Relaxed surfaces of Pd4Te (Cmcm)

Miller indices refer to the conventional cell with roughly a = 4.0 Å, b = 23.1 Å, c = 4.0 Å. A slab's termination, or an adsorbate's site, needn't be the most stable one. Unless it was free, the lattice is the bulk crystal's, which may come from another functional.

A (010) slab (8 Pd and 2 Te atoms), relaxed in RPBE:
10
Lattice="3.9847 0 0 0 3.9706 0 0 0 23.7353" pbc="T T F"
Te 0 0.993 7.097
Pd 1.992 0.993 8.822
Pd 0 2.978 8.811
Pd 0 0.993 10.816
Pd 1.992 2.978 10.897
Pd 1.992 0.993 12.838
Pd 0 2.978 12.919
Pd 0 0.993 14.924
Pd 1.992 2.978 14.913
Te 0 2.978 16.639

A (010) slab with O added as an adsorbate (1 O, 16 Pd and 4 Te atoms), relaxed in RPBE with the first 14 atoms held:
21
Lattice="3.9847 3.9706 0 -3.9847 3.9706 0 0 0 23.7353" pbc="T T F"
Te 0 0.993 5.847
Te 0 4.963 5.847
Pd 0 2.978 7.561
Pd -1.992 4.963 7.572
Pd 1.992 4.963 7.572
Pd 0 6.949 7.561
Pd 0 0.993 9.566
Pd -1.992 2.978 9.647
Pd 1.992 2.978 9.647
Pd 0 4.963 9.566
Pd -1.992 4.963 11.588
Pd 1.992 4.963 11.588
Pd 0 2.978 11.669
Pd 0 6.949 11.669
Pd -1.992 2.977 13.518
Pd 1.992 2.98 13.633
Pd 0.002 0.993 13.767
Pd -0.002 4.964 13.767
Te -0.161 2.979 15.491
Te 0.161 6.949 15.491
O -1.992 2.98 16.492

A (010) slab with O added as an adsorbate (1 O, 16 Pd and 4 Te atoms), relaxed in RPBE with the first 14 atoms held:
21
Lattice="3.9847 3.9706 0 -3.9847 3.9706 0 0 0 23.7353" pbc="T T F"
Te 0 0.993 5.847
Te 0 4.963 5.847
Pd 0 2.978 7.561
Pd -1.992 4.963 7.572
Pd 1.992 4.963 7.572
Pd 0 6.949 7.561
Pd 0 0.993 9.566
Pd -1.992 2.978 9.647
Pd 1.992 2.978 9.647
Pd 0 4.963 9.566
Pd -1.992 4.963 11.588
Pd 1.992 4.963 11.588
Pd 0 2.978 11.669
Pd 0 6.949 11.669
Pd 0 0.982 13.696
Pd -2.001 2.978 13.684
Pd 2.001 2.978 13.684
Pd 0 4.974 13.693
Te 0 2.981 15.349
Te 0 6.948 15.432
O 0 2.998 17.188

A (010) slab with O2H added as an adsorbate (1 H, 2 O, 16 Pd and 4 Te atoms), relaxed in RPBE with the first 14 atoms held:
23
Lattice="3.9847 3.9706 0 -3.9847 3.9706 0 0 0 23.7353" pbc="T T F"
Te 0 0.993 5.847
Te 0 4.963 5.847
Pd 0 2.978 7.561
Pd -1.992 4.963 7.572
Pd 1.992 4.963 7.572
Pd 0 6.949 7.561
Pd 0 0.993 9.566
Pd -1.992 2.978 9.647
Pd 1.992 2.978 9.647
Pd 0 4.963 9.566
Pd -1.992 4.963 11.588
Pd 1.992 4.963 11.588
Pd 0 2.978 11.669
Pd 0 6.949 11.669
Pd -0.002 4.948 13.646
Pd -0.007 0.996 13.685
Pd -1.984 2.978 13.687
Pd 1.973 2.969 13.682
Te -0.013 6.926 15.379
Te -0.032 2.947 15.47
O -0.948 1.27 16.793
O -0.683 1.511 18.2
H -1.575 1.751 18.52
